Relaxed surfaces of BaBi2Rh8Ga6 (P4/mmm)

Miller indices refer to the conventional cell with roughly a = 4.2 Å, c = 16.6 Å. A slab's termination, or an adsorbate's site, needn't be the most stable one. Unless it was free, the lattice is the bulk crystal's, which may come from another functional.

A (101) slab (3 Ba, 6 Bi, 18 Ga and 24 Rh atoms), relaxed in r2SCAN with the first 21 atoms held:
51
Lattice="4.2229 0 0 0 17.1317 0 0 0 28.675" pbc="T T F"
Bi 2.111 0.422 11.993
Ga 0 10.021 12.255
Rh 0 2.153 12.433
Rh 2.111 11.336 12.59
Ga 2.111 3.563 12.792
Rh 0 5.039 13.167
Ga 2.111 6.484 13.535
Ba 0 15.05 13.535
Rh 0 7.929 13.902
Ga 2.111 9.405 14.277
Rh 2.111 1.632 14.479
Rh 0 10.815 14.636
Ga 0 2.947 14.814
Bi 2.111 12.546 15.076
Rh 2.111 4.519 15.213
Ga 0 5.964 15.581
Rh 2.111 7.408 15.948
Bi 2.111 16.512 16.085
Ga 0 8.98 16.348
Rh 0 1.112 16.525
Rh 2.111 10.295 16.682
Bi 2.111 2 7.551
Rh 0 3.45 8.427
Ga 2.111 4.858 8.554
Rh 0 6.167 9.25
Ba 0 17.032 9.244
Ga 2.111 7.631 9.313
Rh 0 8.994 9.956
Ga 2.111 10.475 10.035
Rh 2.111 2.677 10.361
Rh 0 11.826 10.626
Bi 2.111 13.536 10.694
Ga 0 4.043 10.761
Rh 2.111 5.566 11.184
Ga 0 7.041 11.522
Rh 2.111 8.453 11.912
Ga 2.111 2.567 16.87
Rh 0 4.008 17.2
Ga 2.111 5.418 17.625
Ba 0 13.598 17.714
Rh 0 6.88 17.933
Ga 2.111 8.304 18.321
Rh 2.111 0.728 18.431
Rh 0 9.782 18.714
Ga 0 1.907 19.022
Rh 2.111 3.486 19.211
Bi 2.111 11.408 19.378
Ga 0 4.847 19.768
Rh 2.111 6.297 19.924
Ga 0 7.776 20.517
Rh 2.111 9.038 20.585

A (113) slab (4 Ba, 8 Bi, 24 Ga and 32 Rh atoms), relaxed in r2SCAN with the first 26 atoms held:
68
Lattice="5.9721 0 0 2.986 18.8656 0 0 0 26.3117" pbc="T T F"
Rh 1.493 9.112 11.336
Rh 4.479 9.112 11.336
Ga 2.986 0.313 11.678
Ga 5.972 0.4 11.725
Ba 2.986 13.194 11.842
Ga 2.986 7.123 11.959
Ga 5.972 7.209 12.006
Rh 4.479 17.276 12.348
Rh 7.465 17.276 12.348
Rh 1.493 5.073 12.55
Rh 4.479 5.073 12.55
Bi 5.972 14.995 12.813
Ga 2.986 3.052 13.156
Ga 5.972 3.052 13.156
Bi 2.986 9.975 13.498
Rh 1.493 1.032 13.762
Rh 4.479 1.032 13.762
Rh 1.493 7.694 13.964
Rh 4.479 7.694 13.964
Ga 2.986 17.761 14.306
Ga 5.972 17.847 14.353
Ba 5.972 11.776 14.47
Ga 5.972 5.705 14.587
Ga 2.986 5.791 14.634
Rh 4.479 15.858 14.976
Rh 7.465 15.858 14.976
Ga 5.972 5.659 8.084
Bi 2.986 12.585 8.187
Rh 1.495 3.76 8.679
Rh 4.477 3.76 8.679
Ga 5.972 1.771 8.918
Rh 4.474 10.526 8.933
Rh 7.47 10.526 8.933
Ga 2.986 1.759 8.972
Ba 5.972 15.025 9.026
Ga 5.972 8.508 9.176
Ga 2.986 8.577 9.287
Rh 4.456 18.806 9.756
Rh 7.488 18.806 9.756
Rh 1.477 6.575 9.925
Rh 4.495 6.575 9.925
Bi 2.986 16.521 10.056
Ga 2.986 4.564 10.467
Ga 5.972 4.472 10.567
Bi 5.972 11.415 10.892
Rh 1.51 2.453 11.194
Rh 4.463 2.453 11.194
Rh 1.492 3.659 15.117
Rh 4.48 3.659 15.117
Bi 2.986 13.568 15.401
Ga 2.986 1.648 15.746
Ga 5.972 1.533 15.833
Bi 5.972 8.449 16.268
Rh 4.488 18.406 16.4
Rh 7.456 18.406 16.4
Rh 1.489 6.173 16.56
Rh 4.483 6.173 16.56
Ga 5.972 16.357 17.002
Ga 2.986 16.529 17.154
Ga 5.972 4.352 17.314
Ba 2.986 9.922 17.272
Ga 2.986 4.317 17.382
Rh 4.446 14.459 17.391
Rh 7.498 14.459 17.391
Rh 1.487 2.341 17.631
Rh 4.485 2.341 17.631
Bi 5.972 12.436 18.132
Ga 2.986 0.434 18.227

A (201) slab (5 Ba, 10 Bi, 30 Ga and 40 Rh atoms), relaxed in r2SCAN with the first 32 atoms held:
85
Lattice="4.2229 0 0 0 33.4736 0 0 0 26.0147" pbc="T T F"
Ga 0 10.79 11.176
Ga 2.111 27.429 11.164
Rh 2.111 12.136 11.348
Rh 0 28.873 11.348
Bi 2.111 30.645 11.573
Ba 0 15.938 11.831
Bi 2.111 1.231 12.089
Rh 0 3.003 12.314
Rh 2.111 19.739 12.314
Ga 2.111 4.446 12.498
Ga 0 21.086 12.486
Rh 0 5.957 12.69
Rh 2.111 22.694 12.69
Ga 2.111 7.436 12.878
Ga 0 24.173 12.878
Rh 0 8.915 13.066
Rh 2.111 25.652 13.066
Ga 2.111 10.426 13.259
Ga 0 27.26 13.271
Rh 0 11.87 13.442
Rh 2.111 28.606 13.442
Bi 2.111 13.642 13.667
Ba 0 32.408 13.926
Bi 2.111 17.701 14.184
Rh 2.111 2.736 14.409
Rh 0 19.473 14.409
Ga 0 4.082 14.58
Ga 2.111 20.917 14.593
Rh 2.111 5.691 14.785
Rh 0 22.428 14.785
Ga 0 7.17 14.973
Ga 2.111 23.907 14.973
Bi 2.111 2.27 7.449
Rh 0 3.789 8.19
Ga 2.111 5.209 8.15
Ga 0 21.711 8.232
Rh 2.111 20.443 8.319
Ga 2.111 8.053 8.543
Rh 2.111 23.278 8.612
Ga 0 24.749 8.601
Rh 0 6.59 8.666
Ga 2.111 10.932 8.899
Rh 0 9.483 9.019
Rh 2.111 26.177 8.964
Ga 0 27.787 8.967
Bi 2.111 14.019 9.245
Rh 0 12.361 9.339
Ba 0 0.39 9.417
Rh 2.111 29.03 9.392
Bi 2.111 18.265 9.904
Rh 2.111 3.267 10.183
Rh 0 19.987 10.248
Ga 0 4.671 10.434
Ga 2.111 21.509 10.455
Rh 2.111 6.236 10.652
Rh 0 22.975 10.652
Ga 0 7.739 10.817
Ga 2.111 24.466 10.785
Rh 2.111 9.188 11.021
Rh 0 25.924 11.018
Rh 2.111 8.648 15.113
Rh 0 25.397 15.095
Ga 0 10.215 15.33
Ga 2.111 26.825 15.303
Rh 2.111 11.613 15.573
Rh 0 28.337 15.557
Bi 2.111 30.101 15.8
Ba 0 14.533 16.326
Rh 0 2.524 16.424
Rh 2.111 19.325 16.368
Bi 2.111 0.863 16.568
Rh 0 5.407 16.756
Ga 0 20.583 16.786
Rh 2.111 22.195 16.793
Ga 2.111 3.943 16.852
Rh 0 8.316 17.117
Ga 2.111 6.844 17.228
Ga 0 23.608 17.241
Rh 2.111 25.065 17.154
Rh 2.111 27.874 17.502
Ga 2.111 9.702 17.617
Rh 0 11.122 17.565
Ga 0 26.469 17.62
Bi 2.111 12.646 18.295
Ba 0 29.543 18.75

A (203) slab (6 Ba, 12 Bi, 36 Ga and 48 Rh atoms), relaxed in r2SCAN with the first 61 atoms held:
102
Lattice="4.2229 0 0 0 35.5408 0 0 0 31.4593" pbc="T T F"
Bi 2.111 12.848 12.36
Rh 0 1.323 12.482
Rh 2.111 19.093 12.482
Rh 2.111 7.644 12.634
Rh 0 25.414 12.634
Ga 2.111 2.682 13.001
Ga 0 20.361 12.966
Ba 0 32.53 13.089
Ga 0 9.159 13.212
Ga 2.111 26.837 13.177
Rh 0 4.106 13.544
Rh 2.111 21.876 13.544
Rh 2.111 10.427 13.696
Rh 0 28.197 13.696
Bi 2.111 16.672 13.818
Ga 2.111 5.498 14.075
Ga 0 23.269 14.075
Bi 2.111 29.866 14.332
Rh 2.111 0.57 14.455
Rh 0 18.341 14.455
Rh 0 6.891 14.607
Rh 2.111 24.661 14.607
Ga 0 1.838 14.939
Ga 2.111 19.7 14.974
Ga 2.111 8.314 15.15
Ba 0 14.007 15.062
Ga 0 26.177 15.185
Rh 2.111 3.353 15.517
Rh 0 21.123 15.517
Rh 0 9.674 15.668
Rh 2.111 27.444 15.668
Bi 2.111 33.689 15.791
Ga 0 4.746 16.048
Ga 2.111 22.516 16.048
Bi 2.111 11.343 16.305
Rh 2.111 17.588 16.428
Rh 0 35.358 16.428
Rh 2.111 6.138 16.579
Rh 0 23.909 16.579
Ga 2.111 1.177 16.946
Ga 0 18.856 16.911
Ba 0 31.025 17.034
Ga 2.111 25.332 17.122
Ga 0 7.653 17.157
Rh 0 2.6 17.489
Rh 2.111 20.371 17.489
Rh 2.111 8.921 17.641
Rh 0 26.692 17.641
Bi 2.111 15.166 17.764
Ga 2.111 3.993 18.021
Ga 0 21.763 18.021
Bi 2.111 28.361 18.278
Rh 0 16.835 18.4
Rh 2.111 34.606 18.4
Rh 0 5.386 18.552
Rh 2.111 23.156 18.552
Ga 0 0.333 18.884
Ga 2.111 18.195 18.919
Ba 0 12.502 19.007
Ga 2.111 6.809 19.095
Ga 0 24.671 19.13
Bi 2.111 2.047 7.398
Rh 0 3.191 8.648
Ga 2.111 4.544 8.96
Ba 0 35.47 9.055
Bi 2.111 18.683 9.599
Rh 0 5.752 9.797
Ga 2.111 7.182 10.007
Rh 2.111 2.123 10.461
Rh 0 20.044 10.594
Rh 0 8.465 10.81
Ga 2.111 21.441 10.869
Ga 0 3.422 11.048
Ba 0 16.421 11.045
Ga 2.111 9.919 11.06
Rh 2.111 4.873 11.631
Rh 0 22.657 11.705
Rh 0 11.193 11.842
Bi 2.111 35.191 11.821
Ga 2.111 24.114 11.925
Ga 0 6.306 12.148
Rh 2.111 1.866 19.372
Rh 0 19.614 19.396
Rh 0 8.242 19.591
Rh 2.111 25.957 19.584
Ga 2.111 20.979 19.988
Ga 0 3.182 20.094
Bi 2.111 9.85 20.342
Rh 2.111 16.212 20.268
Rh 2.111 4.622 20.429
Rh 0 22.382 20.45
Ga 0 17.342 20.977
Ga 2.111 23.782 20.998
Ga 0 6.092 21.163
Rh 2.111 18.893 21.349
Rh 2.111 7.355 21.388
Rh 0 25.177 21.551
Ga 0 20.207 22.038
Bi 2.111 26.816 22.204
Rh 2.111 21.643 22.375
Ga 0 23.07 23.129
Rh 2.111 24.334 23.324

A (201) slab (5 Ba, 10 Bi, 30 Ga and 40 Rh atoms), relaxed in r2SCAN with the first 36 atoms held:
85
Lattice="4.2229 0 0 0 33.4736 0 0 0 27.6258" pbc="T T F"
Bi 2.111 30.645 11.573
Ba 0 15.938 11.831
Bi 2.111 1.231 12.089
Rh 0 3.003 12.314
Rh 2.111 19.739 12.314
Ga 2.111 4.446 12.498
Ga 0 21.086 12.486
Rh 0 5.957 12.69
Rh 2.111 22.694 12.69
Ga 2.111 7.436 12.878
Ga 0 24.173 12.878
Rh 0 8.915 13.066
Rh 2.111 25.652 13.066
Ga 2.111 10.426 13.259
Ga 0 27.26 13.271
Rh 0 11.87 13.442
Rh 2.111 28.606 13.442
Bi 2.111 13.642 13.667
Ba 0 32.408 13.926
Bi 2.111 17.701 14.184
Rh 2.111 2.736 14.409
Rh 0 19.473 14.409
Ga 0 4.082 14.58
Ga 2.111 20.917 14.593
Rh 2.111 5.691 14.785
Rh 0 22.428 14.785
Ga 0 7.17 14.973
Ga 2.111 23.907 14.973
Rh 2.111 8.648 15.161
Rh 0 25.385 15.161
Ga 0 10.257 15.366
Ga 2.111 26.897 15.353
Rh 2.111 11.603 15.537
Rh 0 28.34 15.537
Bi 2.111 30.112 15.762
Ba 0 15.405 16.02
Bi 2.111 2.275 7.466
Ga 2.111 5.235 8.138
Rh 0 3.817 8.174
Ga 2.111 8.072 8.545
Rh 0 6.61 8.669
Ga 2.111 10.959 8.909
Rh 0 9.499 9.033
Ba 0 0.428 9.426
Rh 0 12.373 9.361
Bi 2.111 14.076 9.357
Bi 2.111 18.419 9.9
Rh 2.111 3.278 10.185
Ga 2.111 21.572 10.248
Rh 0 20.091 10.28
Ga 0 4.677 10.425
Rh 2.111 6.242 10.661
Rh 0 22.968 10.706
Ga 2.111 24.472 10.661
Ga 0 7.746 10.818
Rh 2.111 9.199 11.035
Ga 2.111 27.423 11.025
Rh 0 25.927 11.081
Ga 0 10.782 11.202
Rh 2.111 12.165 11.382
Rh 0 28.862 11.427
Bi 2.111 0.689 16.405
Rh 2.111 19.309 16.371
Rh 0 2.464 16.478
Ga 2.111 3.974 16.659
Rh 0 5.45 16.821
Ga 0 20.586 16.784
Rh 2.111 22.192 16.802
Ga 2.111 6.913 17.07
Rh 0 8.398 17.195
Ga 0 23.611 17.226
Rh 2.111 25.085 17.179
Ga 2.111 9.865 17.401
Rh 2.111 27.929 17.533
Rh 0 11.41 17.578
Ga 0 26.509 17.618
Bi 2.111 13.144 17.928
Rh 2.111 2.408 18.464
Ba 0 29.631 18.715
Ga 0 3.618 18.873
Rh 2.111 5.221 18.88
Rh 2.111 8.118 19.241
Ga 0 6.643 19.25
Rh 2.111 10.965 19.508
Ga 0 9.69 19.611

A (203) slab (6 Ba, 12 Bi, 36 Ga and 48 Rh atoms), relaxed in r2SCAN with the first 46 atoms held:
102
Lattice="4.2229 0 0 0 35.5408 0 0 0 29.7609" pbc="T T F"
Ga 2.111 5.498 12.377
Ga 0 23.269 12.377
Bi 2.111 29.866 12.634
Rh 2.111 0.57 12.757
Rh 0 18.341 12.757
Rh 0 6.891 12.908
Rh 2.111 24.661 12.908
Ga 0 1.838 13.24
Ga 2.111 19.7 13.275
Ba 0 14.007 13.363
Ga 2.111 8.314 13.451
Ga 0 26.177 13.486
Rh 2.111 3.353 13.818
Rh 0 21.123 13.818
Rh 0 9.674 13.97
Rh 2.111 27.444 13.97
Bi 2.111 33.689 14.093
Ga 0 4.746 14.35
Ga 2.111 22.516 14.35
Bi 2.111 11.343 14.607
Rh 2.111 17.588 14.729
Rh 0 35.358 14.729
Rh 2.111 6.138 14.881
Rh 0 23.909 14.881
Ga 2.111 1.177 15.248
Ga 0 18.856 15.213
Ba 0 31.025 15.336
Ga 2.111 25.332 15.424
Ga 0 7.653 15.459
Rh 0 2.6 15.791
Rh 2.111 20.371 15.791
Rh 2.111 8.921 15.943
Rh 0 26.692 15.943
Bi 2.111 15.166 16.065
Ga 2.111 3.993 16.322
Ga 0 21.763 16.322
Bi 2.111 28.361 16.579
Rh 0 16.835 16.702
Rh 2.111 34.606 16.702
Rh 0 5.386 16.854
Rh 2.111 23.156 16.854
Ga 0 0.333 17.186
Ga 2.111 18.195 17.221
Ba 0 12.502 17.309
Ga 2.111 6.809 17.397
Ga 0 24.671 17.432
Bi 2.111 18.742 7.894
Rh 0 5.775 8.119
Ga 2.111 7.059 8.364
Rh 0 20.094 8.918
Rh 2.111 2.273 8.983
Rh 0 8.457 9.14
Ga 0 3.518 9.17
Ga 2.111 21.483 9.189
Ba 0 16.46 9.334
Ga 2.111 9.896 9.407
Rh 2.111 4.939 9.949
Bi 2.111 35.345 9.934
Rh 0 22.7 10.026
Rh 0 11.173 10.133
Ga 2.111 24.147 10.264
Bi 2.111 12.859 10.36
Ga 0 6.301 10.459
Rh 0 1.35 10.776
Rh 2.111 19.103 10.754
Rh 2.111 7.716 11.005
Rh 0 25.43 11.072
Ga 2.111 2.749 11.332
Ga 0 20.41 11.304
Ga 2.111 26.896 11.336
Ba 0 33.052 11.421
Ga 0 9.185 11.552
Rh 0 4.109 11.893
Rh 2.111 21.866 11.898
Rh 2.111 10.504 12.029
Bi 2.111 16.696 12.12
Rh 0 28.186 12.096
Rh 2.111 1.818 17.739
Rh 0 19.615 17.696
Rh 0 8.232 17.9
Rh 2.111 25.979 17.964
Ga 2.111 20.964 18.281
Bi 2.111 32.166 18.435
Ga 0 3.103 18.461
Rh 0 33.843 18.492
Rh 2.111 16.191 18.561
Rh 2.111 4.572 18.724
Bi 2.111 9.837 18.654
Rh 0 22.387 18.756
Ga 2.111 35.219 19.121
Ga 0 17.312 19.28
Ga 2.111 23.76 19.312
Ba 0 28.95 19.293
Ga 0 6.061 19.443
Rh 2.111 18.854 19.638
Rh 2.111 7.328 19.691
Rh 0 25.164 19.89
Ga 0 20.14 20.351
Rh 2.111 21.558 20.661
Bi 2.111 26.683 20.792
Ga 0 22.94 21.433
Rh 2.111 24.18 21.658
